Relaxed structures from a DFT study of the reaction Ge (second layer) + Si (top layer) → Ge (top layer) + Si (second layer) (direct exchange between the top two layers; the two bonded atoms swap places directly, with no adatom or vacancy to help) on clean Si(001)-2×1, strained by +3.0% in its plane

They can include metastable forms and reference structures, such as a clean host or a free molecule. Learned potentials proposed many of the starting structures, and made any amorphous part.

A slab (GeH32Si111), relaxed in r2SCAN+rVV10 with the first 64 atoms held:
144
Lattice="15.836 0 0 0 15.836 0 0 0 22.5" pbc="T T F"
H 1.98 0.826 6
H 5.939 0.826 6
H 9.898 0.826 6
H 13.857 0.826 6
H 1.98 3.134 6
H 5.939 3.134 6
H 9.898 3.134 6
H 13.857 3.134 6
H 1.98 4.785 6
H 5.939 4.785 6
H 9.898 4.785 6
H 13.857 4.785 6
H 1.98 7.093 6
H 5.939 7.093 6
H 9.898 7.093 6
H 13.857 7.093 6
H 1.98 8.743 6
H 5.939 8.743 6
H 9.898 8.743 6
H 13.857 8.743 6
H 1.98 11.052 6
H 5.939 11.052 6
H 9.898 11.052 6
H 13.857 11.052 6
H 1.98 12.703 6
H 5.939 12.703 6
H 9.898 12.703 6
H 13.857 12.703 6
H 1.98 15.011 6
H 5.939 15.011 6
H 9.898 15.011 6
H 13.857 15.011 6
Si 1.98 1.98 6.943
Si 5.939 1.98 6.943
Si 9.898 1.98 6.943
Si 13.857 1.98 6.943
Si 1.98 5.939 6.943
Si 5.939 5.939 6.943
Si 9.898 5.939 6.943
Si 13.857 5.939 6.943
Si 1.98 9.898 6.943
Si 5.939 9.898 6.943
Si 9.898 9.898 6.943
Si 13.857 9.898 6.943
Si 1.98 13.857 6.943
Si 5.939 13.857 6.943
Si 9.898 13.857 6.943
Si 13.857 13.857 6.943
Si 0 1.98 8.273
Si 3.959 1.98 8.273
Si 7.918 1.98 8.273
Si 11.877 1.98 8.273
Si 0 5.939 8.273
Si 3.959 5.939 8.273
Si 7.918 5.939 8.273
Si 11.877 5.939 8.273
Si 0 9.898 8.273
Si 3.959 9.898 8.273
Si 7.918 9.898 8.273
Si 11.877 9.898 8.273
Si 0 13.857 8.273
Si 3.959 13.857 8.273
Si 7.918 13.857 8.273
Si 11.877 13.857 8.273
Si 3.973 0 9.603
Si 7.857 0 9.598
Si 11.891 0 9.602
Si 15.776 0 9.596
Si 4.017 3.958 9.596
Si 7.904 3.96 9.605
Si 11.938 3.958 9.597
Si 15.821 3.959 9.602
Si 3.97 7.919 9.601
Si 7.856 7.917 9.6
Si 11.891 7.919 9.603
Si 15.774 7.918 9.597
Si 4.022 11.877 9.598
Si 7.906 11.877 9.604
Si 11.94 11.877 9.597
Si 15.825 11.877 9.601
Si 1.945 0 10.822
Si 9.864 0.001 10.822
Si 2.011 3.958 10.821
Si 9.933 3.959 10.823
Si 1.943 7.919 10.821
Si 9.864 7.917 10.824
Si 2.016 11.878 10.822
Si 9.935 11.875 10.821
Si 5.912 0 11.037
Si 13.831 0 11.033
Si 5.96 3.956 11.033
Si 13.883 3.96 11.036
Si 5.906 7.921 11.035
Si 13.829 7.918 11.036
Si 5.967 11.875 11.037
Si 13.887 11.879 11.033
Si 1.979 1.979 12.106
Si 9.901 1.979 12.111
Si 1.968 5.939 12.104
Si 9.913 5.938 12.105
Si 1.981 9.898 12.106
Si 9.902 9.896 12.11
Si 1.981 13.857 12.107
Si 9.901 13.856 12.106
Si 5.937 1.98 12.426
Si 13.859 1.978 12.42
Si 5.898 5.936 12.408
Si 13.854 5.94 12.424
Si 5.942 9.897 12.428
Si 13.861 9.9 12.419
Si 5.938 13.855 12.422
Si 13.86 13.858 12.42
Si 0.128 1.88 13.623
Si 8.048 1.874 13.627
Si 3.828 2.078 13.626
Si 11.756 2.08 13.626
Si 3.811 5.838 13.623
Si 11.751 5.844 13.629
Si 0.123 6.037 13.624
Si 0.129 9.802 13.622
Si 8.053 9.805 13.632
Si 3.831 9.996 13.626
Si 11.759 10.001 13.624
Si 3.831 13.759 13.626
Si 11.753 13.76 13.622
Si 8.048 13.95 13.621
Si 0.13 13.956 13.625
Ge 8.018 6.036 13.66
Si 2.949 0 14.336
Si 10.878 0.002 14.338
Si 1.005 3.958 14.334
Si 2.944 7.92 14.334
Si 10.876 7.93 14.342
Si 1.01 11.879 14.335
Si 8.935 11.88 14.335
Si 8.943 3.932 14.366
Si 0.724 0 14.982
Si 3.228 3.958 14.984
Si 11.176 3.957 14.995
Si 0.72 7.919 14.977
Si 8.659 7.96 15.038
Si 3.234 11.878 14.981
Si 11.161 11.881 14.985
Si 8.652 15.829 14.968

A slab (GeH32Si111), relaxed in r2SCAN+rVV10 with the first 64 atoms held:
144
Lattice="15.836 0 0 0 15.836 0 0 0 22.5" pbc="T T F"
H 1.98 0.826 6
H 5.939 0.826 6
H 9.898 0.826 6
H 13.857 0.826 6
H 1.98 3.134 6
H 5.939 3.134 6
H 9.898 3.134 6
H 13.857 3.134 6
H 1.98 4.785 6
H 5.939 4.785 6
H 9.898 4.785 6
H 13.857 4.785 6
H 1.98 7.093 6
H 5.939 7.093 6
H 9.898 7.093 6
H 13.857 7.093 6
H 1.98 8.743 6
H 5.939 8.743 6
H 9.898 8.743 6
H 13.857 8.743 6
H 1.98 11.052 6
H 5.939 11.052 6
H 9.898 11.052 6
H 13.857 11.052 6
H 1.98 12.703 6
H 5.939 12.703 6
H 9.898 12.703 6
H 13.857 12.703 6
H 1.98 15.011 6
H 5.939 15.011 6
H 9.898 15.011 6
H 13.857 15.011 6
Si 1.98 1.98 6.943
Si 5.939 1.98 6.943
Si 9.898 1.98 6.943
Si 13.857 1.98 6.943
Si 1.98 5.939 6.943
Si 5.939 5.939 6.943
Si 9.898 5.939 6.943
Si 13.857 5.939 6.943
Si 1.98 9.898 6.943
Si 5.939 9.898 6.943
Si 9.898 9.898 6.943
Si 13.857 9.898 6.943
Si 1.98 13.857 6.943
Si 5.939 13.857 6.943
Si 9.898 13.857 6.943
Si 13.857 13.857 6.943
Si 0 1.98 8.273
Si 3.959 1.98 8.273
Si 7.918 1.98 8.273
Si 11.877 1.98 8.273
Si 0 5.939 8.273
Si 3.959 5.939 8.273
Si 7.918 5.939 8.273
Si 11.877 5.939 8.273
Si 0 9.898 8.273
Si 3.959 9.898 8.273
Si 7.918 9.898 8.273
Si 11.877 9.898 8.273
Si 0 13.857 8.273
Si 3.959 13.857 8.273
Si 7.918 13.857 8.273
Si 11.877 13.857 8.273
Si 4.02 0 9.596
Si 7.904 0 9.601
Si 11.938 0 9.597
Si 15.822 0 9.602
Si 3.971 3.958 9.601
Si 7.858 3.96 9.598
Si 11.89 3.96 9.603
Si 15.775 3.959 9.597
Si 4.021 7.918 9.598
Si 7.906 7.918 9.604
Si 11.939 7.918 9.598
Si 15.823 7.918 9.602
Si 3.971 11.878 9.601
Si 7.858 11.876 9.598
Si 11.89 11.876 9.603
Si 15.774 11.877 9.597
Si 2.014 0 10.821
Si 9.931 0.001 10.82
Si 1.945 3.958 10.821
Si 9.863 3.964 10.824
Si 2.014 7.918 10.821
Si 9.934 7.918 10.823
Si 1.944 11.878 10.821
Si 9.864 11.872 10.825
Si 5.965 0 11.034
Si 13.883 0 11.034
Si 5.91 3.957 11.033
Si 13.83 3.959 11.034
Si 5.968 7.918 11.038
Si 13.885 7.918 11.037
Si 5.91 11.878 11.033
Si 13.83 11.876 11.035
Si 1.98 1.979 12.107
Si 9.897 1.98 12.105
Si 1.978 5.939 12.105
Si 9.903 5.942 12.114
Si 1.978 9.898 12.106
Si 9.903 9.894 12.115
Si 1.979 13.857 12.106
Si 9.897 13.857 12.104
Si 5.938 1.979 12.42
Si 13.856 1.98 12.419
Si 5.936 5.935 12.421
Si 13.854 5.937 12.422
Si 5.936 9.901 12.421
Si 13.854 9.899 12.422
Si 5.938 13.857 12.421
Si 13.856 13.856 12.42
Si 3.831 1.881 13.624
Si 11.748 1.888 13.619
Si 0.127 2.075 13.623
Si 8.045 2.073 13.621
Si 0.127 5.84 13.621
Si 8.042 5.813 13.617
Si 3.829 6.034 13.621
Si 11.755 6.052 13.64
Si 3.829 9.802 13.622
Si 11.756 9.783 13.64
Si 0.127 9.996 13.623
Si 8.042 10.024 13.617
Si 0.127 13.759 13.623
Si 8.046 13.762 13.62
Si 11.748 13.949 13.618
Si 3.831 13.955 13.623
Si 1.007 -0.001 14.337
Si 8.925 0 14.331
Si 2.95 3.956 14.335
Si 10.875 3.971 14.334
Si 1.006 7.918 14.334
Si 2.948 11.879 14.334
Si 10.873 11.865 14.331
Ge 8.925 7.918 14.42
Si 3.234 0 14.978
Si 11.149 0 14.967
Si 8.646 3.949 14.974
Si 0.725 3.958 14.972
Si 3.231 7.918 14.97
Si 0.723 11.877 14.977
Si 8.646 11.888 14.976
Si 11.238 7.918 15.07

A slab (GeH32Si111), relaxed in r2SCAN+rVV10 with the first 64 atoms held:
144
Lattice="15.836 0 0 0 15.836 0 0 0 22.5" pbc="T T F"
H 1.98 0.826 6
H 5.939 0.826 6
H 9.898 0.826 6
H 13.857 0.826 6
H 1.98 3.134 6
H 5.939 3.134 6
H 9.898 3.134 6
H 13.857 3.134 6
H 1.98 4.785 6
H 5.939 4.785 6
H 9.898 4.785 6
H 13.857 4.785 6
H 1.98 7.093 6
H 5.939 7.093 6
H 9.898 7.093 6
H 13.857 7.093 6
H 1.98 8.743 6
H 5.939 8.743 6
H 9.898 8.743 6
H 13.857 8.743 6
H 1.98 11.052 6
H 5.939 11.052 6
H 9.898 11.052 6
H 13.857 11.052 6
H 1.98 12.703 6
H 5.939 12.703 6
H 9.898 12.703 6
H 13.857 12.703 6
H 1.98 15.011 6
H 5.939 15.011 6
H 9.898 15.011 6
H 13.857 15.011 6
Si 1.98 1.98 6.943
Si 5.939 1.98 6.943
Si 9.898 1.98 6.943
Si 13.857 1.98 6.943
Si 1.98 5.939 6.943
Si 5.939 5.939 6.943
Si 9.898 5.939 6.943
Si 13.857 5.939 6.943
Si 1.98 9.898 6.943
Si 5.939 9.898 6.943
Si 9.898 9.898 6.943
Si 13.857 9.898 6.943
Si 1.98 13.857 6.943
Si 5.939 13.857 6.943
Si 9.898 13.857 6.943
Si 13.857 13.857 6.943
Si 0 1.98 8.273
Si 3.959 1.98 8.273
Si 7.918 1.98 8.273
Si 11.877 1.98 8.273
Si 0 5.939 8.273
Si 3.959 5.939 8.273
Si 7.918 5.939 8.273
Si 11.877 5.939 8.273
Si 0 9.898 8.273
Si 3.959 9.898 8.273
Si 7.918 9.898 8.273
Si 11.877 9.898 8.273
Si 0 13.857 8.273
Si 3.959 13.857 8.273
Si 7.918 13.857 8.273
Si 11.877 13.857 8.273
Si 4.02 0 9.595
Si 7.907 0.004 9.606
Si 11.936 0.003 9.6
Si 15.824 0 9.601
Si 3.973 3.959 9.602
Si 7.851 3.959 9.595
Si 11.889 3.959 9.604
Si 15.777 3.959 9.594
Si 4.019 7.918 9.595
Si 7.907 7.914 9.606
Si 11.936 7.915 9.6
Si 15.824 7.918 9.601
Si 3.972 11.877 9.602
Si 7.86 11.877 9.598
Si 11.891 11.877 9.601
Si 15.774 11.877 9.597
Si 2.015 0 10.82
Si 9.934 0.018 10.835
Si 1.945 3.958 10.82
Si 9.855 3.96 10.817
Si 2.014 7.919 10.82
Si 9.934 7.9 10.835
Si 1.945 11.878 10.821
Si 9.868 11.876 10.823
Si 5.963 0.002 11.032
Si 13.886 0 11.032
Si 5.909 3.959 11.038
Si 13.833 3.959 11.029
Si 5.963 7.916 11.032
Si 13.886 7.918 11.032
Si 5.912 11.877 11.033
Si 13.828 11.877 11.035
Si 1.981 1.979 12.105
Si 9.883 1.999 12.125
Si 1.98 5.939 12.103
Si 9.883 5.919 12.125
Si 1.979 9.898 12.106
Si 9.901 9.893 12.107
Si 1.979 13.857 12.105
Si 9.902 13.86 12.106
Si 5.939 1.976 12.421
Si 13.864 1.982 12.414
Si 5.939 5.942 12.421
Si 13.863 5.936 12.414
Si 5.936 9.896 12.416
Si 13.857 9.895 12.42
Si 5.936 13.858 12.416
Si 13.858 13.859 12.42
Si 3.832 1.88 13.621
Si 11.764 1.907 13.624
Si 0.13 2.075 13.621
Si 0.13 5.841 13.619
Si 3.831 6.036 13.619
Si 11.763 6.013 13.625
Si 3.831 9.801 13.622
Si 11.751 9.787 13.621
Si 0.128 9.997 13.623
Si 8.045 9.98 13.61
Si 0.128 13.758 13.623
Si 8.045 13.772 13.609
Si 3.831 13.955 13.623
Si 11.752 13.967 13.62
Si 8.026 2.088 13.651
Si 8.027 5.831 13.651
Si 8.918 0.023 14.316
Si 2.953 3.958 14.332
Si 1.007 7.92 14.332
Si 8.919 7.896 14.32
Si 2.948 11.878 14.332
Si 10.89 11.877 14.324
Si 1.008 15.834 14.335
Si 10.884 3.961 14.377
Si 8.668 11.876 14.918
Si 3.234 0 14.978
Si 11.145 0.018 14.965
Si 0.728 3.958 14.97
Si 3.231 7.918 14.971
Si 11.147 7.901 14.971
Si 0.723 11.878 14.981
Ge 8.567 3.959 15.205

A slab (GeH32Si111), relaxed in r2SCAN+rVV10 with the first 64 atoms held:
144
Lattice="15.836 0 0 0 15.836 0 0 0 22.5" pbc="T T F"
H 1.98 0.826 6
H 5.939 0.826 6
H 9.898 0.826 6
H 13.857 0.826 6
H 1.98 3.134 6
H 5.939 3.134 6
H 9.898 3.134 6
H 13.857 3.134 6
H 1.98 4.785 6
H 5.939 4.785 6
H 9.898 4.785 6
H 13.857 4.785 6
H 1.98 7.093 6
H 5.939 7.093 6
H 9.898 7.093 6
H 13.857 7.093 6
H 1.98 8.743 6
H 5.939 8.743 6
H 9.898 8.743 6
H 13.857 8.743 6
H 1.98 11.052 6
H 5.939 11.052 6
H 9.898 11.052 6
H 13.857 11.052 6
H 1.98 12.703 6
H 5.939 12.703 6
H 9.898 12.703 6
H 13.857 12.703 6
H 1.98 15.011 6
H 5.939 15.011 6
H 9.898 15.011 6
H 13.857 15.011 6
Si 1.98 1.98 6.943
Si 5.939 1.98 6.943
Si 9.898 1.98 6.943
Si 13.857 1.98 6.943
Si 1.98 5.939 6.943
Si 5.939 5.939 6.943
Si 9.898 5.939 6.943
Si 13.857 5.939 6.943
Si 1.98 9.898 6.943
Si 5.939 9.898 6.943
Si 9.898 9.898 6.943
Si 13.857 9.898 6.943
Si 1.98 13.857 6.943
Si 5.939 13.857 6.943
Si 9.898 13.857 6.943
Si 13.857 13.857 6.943
Si 0 1.98 8.273
Si 3.959 1.98 8.273
Si 7.918 1.98 8.273
Si 11.877 1.98 8.273
Si 0 5.939 8.273
Si 3.959 5.939 8.273
Si 7.918 5.939 8.273
Si 11.877 5.939 8.273
Si 0 9.898 8.273
Si 3.959 9.898 8.273
Si 7.918 9.898 8.273
Si 11.877 9.898 8.273
Si 0 13.857 8.273
Si 3.959 13.857 8.273
Si 7.918 13.857 8.273
Si 11.877 13.857 8.273
Si 4.022 0 9.598
Si 7.906 0.001 9.603
Si 11.94 0 9.596
Si 15.825 0 9.602
Si 3.969 3.957 9.601
Si 7.856 3.96 9.6
Si 11.89 3.958 9.603
Si 15.774 3.958 9.597
Si 4.017 7.919 9.596
Si 7.904 7.917 9.604
Si 11.939 7.918 9.597
Si 15.821 7.918 9.602
Si 3.973 11.877 9.603
Si 7.857 11.877 9.598
Si 11.891 11.876 9.602
Si 15.775 11.877 9.596
Si 9.935 0.004 10.821
Si 1.943 3.956 10.821
Si 9.863 3.96 10.824
Si 2.012 7.919 10.821
Si 9.934 7.916 10.822
Si 1.945 11.877 10.821
Si 9.864 11.875 10.822
Si 2.017 15.834 10.821
Si 5.968 0.002 11.037
Si 13.887 -0.001 11.033
Si 5.906 3.956 11.035
Si 13.829 3.958 11.036
Si 5.961 7.922 11.033
Si 13.884 7.917 11.037
Si 5.912 11.877 11.037
Si 13.83 11.877 11.034
Si 1.981 1.978 12.108
Si 9.902 1.981 12.111
Si 1.968 5.938 12.103
Si 9.913 5.939 12.105
Si 1.98 9.898 12.107
Si 9.902 9.896 12.111
Si 1.982 13.856 12.106
Si 9.901 13.858 12.104
Si 5.942 1.98 12.428
Si 13.86 1.976 12.419
Si 5.899 5.941 12.408
Si 13.854 5.936 12.425
Si 5.939 9.897 12.426
Si 13.858 9.899 12.42
Si 5.94 13.857 12.423
Si 13.859 13.856 12.42
Si 3.832 1.879 13.627
Si 11.759 1.875 13.626
Si 0.129 2.076 13.624
Si 8.053 2.073 13.633
Si 0.124 5.838 13.624
Si 3.81 6.041 13.622
Si 11.75 6.032 13.631
Si 3.829 9.799 13.627
Si 11.756 9.795 13.627
Si 0.128 9.998 13.625
Si 8.05 10.006 13.627
Si 0.13 13.758 13.623
Si 8.05 13.76 13.621
Si 3.831 13.955 13.626
Si 11.751 13.956 13.621
Ge 8.019 5.841 13.662
Si 1.015 -0.001 14.331
Si 10.876 3.946 14.343
Si 2.943 3.956 14.329
Si 1.008 7.919 14.331
Si 2.952 11.878 14.338
Si 10.876 11.874 14.33
Si 8.938 15.834 14.328
Si 8.945 7.946 14.364
Si 3.238 -0.001 14.99
Si 8.658 3.917 15.043
Si 0.721 3.956 14.982
Si 3.229 7.919 14.988
Si 11.178 7.919 15
Si 0.725 11.879 14.981
Si 8.653 11.884 14.978
Si 11.162 15.832 14.989
